Relaxed point defects in Zn6VP3O16 (P1)

Each is one defect in a periodic cell, named by the atoms that it adds and removes. Nearby atoms may have rearranged, and its site needn't be the most stable one. Unless it was free, the lattice is the bulk crystal's, which may come from another functional.

O in place of one Zn atom (O49P9V3Zn17, charge -4), loosely relaxed in r2SCAN:
78
Lattice="-5.3471 -8.2924 0.0195 2.5834 -6.0055 7.6155 -8.0379 2.3235 7.6209" pbc="T T T"
Zn -5.75 -7.971 0.65
O -3.166 -4.791 1.556
Zn -4.938 -4.039 1.939
O -6.551 -8.599 2.44
O -5.897 -5.557 2.552
P -5.417 -9.602 2.865
V -2.316 -5.512 2.932
O -1.066 -2.596 2.906
O -4.503 -2.446 2.989
O -2.989 -7.085 3.312
O -8.34 -6.647 3.582
Zn -2.7 -2.511 3.882
O -5.259 -0.341 4.121
O -2.688 -4.475 4.185
O -7.622 -4.119 4.218
O -4.986 -9.024 4.282
Zn -3.593 -11.064 4.735
Zn -4.383 -7.298 4.748
Zn -9.672 -7.155 4.851
O 0.142 -5.57 5.311
O -2.753 -1.409 5.425
O -2.347 -9.821 5.492
O -5.27 -5.796 5.49
O -10.599 -5.644 5.601
O -5.11 -11.432 5.988
O -2.993 -7.525 6.334
P -0.171 -4.596 6.436
O -4.94 -3.461 6.351
O -10.174 -3.363 6.446
O -8.489 -7.51 6.501
P -7.833 -8.91 6.679
P -2.344 -8.894 6.674
P -5.468 -4.852 6.658
P -7.738 -0.526 6.695
P -10.824 -4.765 6.811
O -1.656 -4.542 6.765
O -6.25 -0.469 6.995
O -6.379 -8.717 7.075
O -6.926 -4.751 7.102
O -0.943 -8.662 7.221
Zn -5.099 -10.131 7.465
Zn -2.723 -5.906 7.531
Zn -5.117 -1.942 7.504
Zn -10.32 -1.753 7.618
Zn -8.163 -6.024 7.737
O 0.628 -4.837 7.693
O -3.232 -9.532 7.815
O -8.579 -9.585 7.89
O -4.642 -5.426 7.887
O -8.451 -1.274 7.88
O -9.968 -5.328 8.018
O -5.803 -10.612 9.204
O -12.541 -6.773 9.167
O -5.837 -2.526 9.241
O -2.11 -6.33 9.28
O -7.205 -6.606 9.394
Zn -7.595 -10.027 9.553
Zn -10.819 -6.255 9.649
Zn -5.329 -6.063 9.638
Zn -7.676 -1.685 9.749
O -4.168 -7.515 10.081
O -9.412 -7.443 10.08
O -8.712 -3.277 10.131
O -3.302 -3.157 10.225
P -2.726 -7.107 10.427
V -4.95 -11.309 10.626
P -8.023 -7.185 10.609
V -4.949 -3.095 10.634
O -6.802 -0.189 10.559
O -7.399 -8.577 10.93
O -5.558 -4.705 11.028
O -7.933 -6.273 11.798
O -10.587 -10.387 11.958
Zn -6.861 -4.821 12.543
Zn -6.302 -8.971 12.598
O -5.489 -7.306 13.041
O -5.777 -5.128 14.164
O -9.656 -10.588 14.881

O in place of one Zn atom (O49P9V3Zn17, charge -3, atomic moments summing to 0.9 μB), loosely relaxed in r2SCAN:
78
Lattice="-5.3471 -8.2924 0.0195 2.5834 -6.0055 7.6155 -8.0379 2.3235 7.6209" pbc="T T T"
Zn -5.605 -8.16 0.301
O -3.157 -4.768 1.605
O -4.508 -8.958 1.67
Zn -4.957 -4.058 1.945
O -1.353 -0.642 1.966
O -5.862 -5.59 2.612
P -5.522 -9.619 2.835
V -2.296 -5.492 2.969
O -4.608 -2.518 3.1
O -1.323 -2.448 3.051
O -2.946 -7.067 3.349
O -8.235 -6.807 3.537
O -5.267 -8.834 4.143
O -7.701 -4.23 4.249
Zn -2.914 -2.629 4.153
O -5.266 -0.356 4.178
O -2.663 -4.537 4.288
Zn -3.641 -11.13 4.71
Zn -4.377 -7.263 4.742
Zn -9.583 -7.19 4.832
O 0.176 -5.554 5.319
O -2.532 -9.749 5.413
O -5.283 -5.79 5.541
O -10.451 -5.619 5.55
O -2.776 -1.337 5.497
O -5.138 -11.414 5.981
O -4.825 -3.444 6.32
O -3.041 -7.504 6.366
O -10.159 -3.333 6.438
O -8.415 -7.434 6.535
P -0.11 -4.592 6.465
P -2.402 -8.889 6.642
P -7.796 -8.842 6.743
P -5.413 -4.807 6.681
P -7.723 -0.53 6.691
P -10.749 -4.762 6.756
O -1.57 -4.583 6.881
O -6.334 -8.704 7.116
O -0.969 -8.701 7.112
O -6.252 -0.458 7.054
O -6.858 -4.621 7.151
Zn -5.032 -1.909 7.445
Zn -5.092 -10.152 7.499
Zn -2.692 -5.932 7.592
Zn -10.359 -1.747 7.629
Zn -8.095 -5.923 7.726
O 0.809 -4.791 7.65
O -3.222 -9.556 7.817
O -4.6 -5.373 7.92
O -8.493 -1.204 7.891
O -8.551 -9.503 7.955
O -9.931 -5.297 8.001
O -5.787 -10.692 9.218
O -5.774 -2.472 9.196
O -2.125 -6.437 9.332
O -7.235 -6.579 9.404
Zn -7.556 -10.049 9.576
Zn -10.77 -6.163 9.635
Zn -5.344 -6.058 9.625
Zn -7.599 -1.787 9.59
O -9.448 -7.434 10.113
O -8.694 -3.251 10.141
O -4.232 -7.51 10.162
O -3.275 -3.191 10.227
P -2.776 -7.152 10.5
V -4.932 -11.393 10.64
P -8.043 -7.185 10.61
V -4.918 -3.073 10.605
O -7.077 -0.229 10.573
O -7.406 -8.575 10.915
O -5.581 -4.659 10.992
O -7.933 -6.293 11.817
O -10.554 -10.329 11.906
Zn -6.887 -4.81 12.487
Zn -6.3 -8.963 12.562
O -5.452 -7.327 13.057
O -5.74 -5.117 14.11
O -9.605 -10.653 14.775
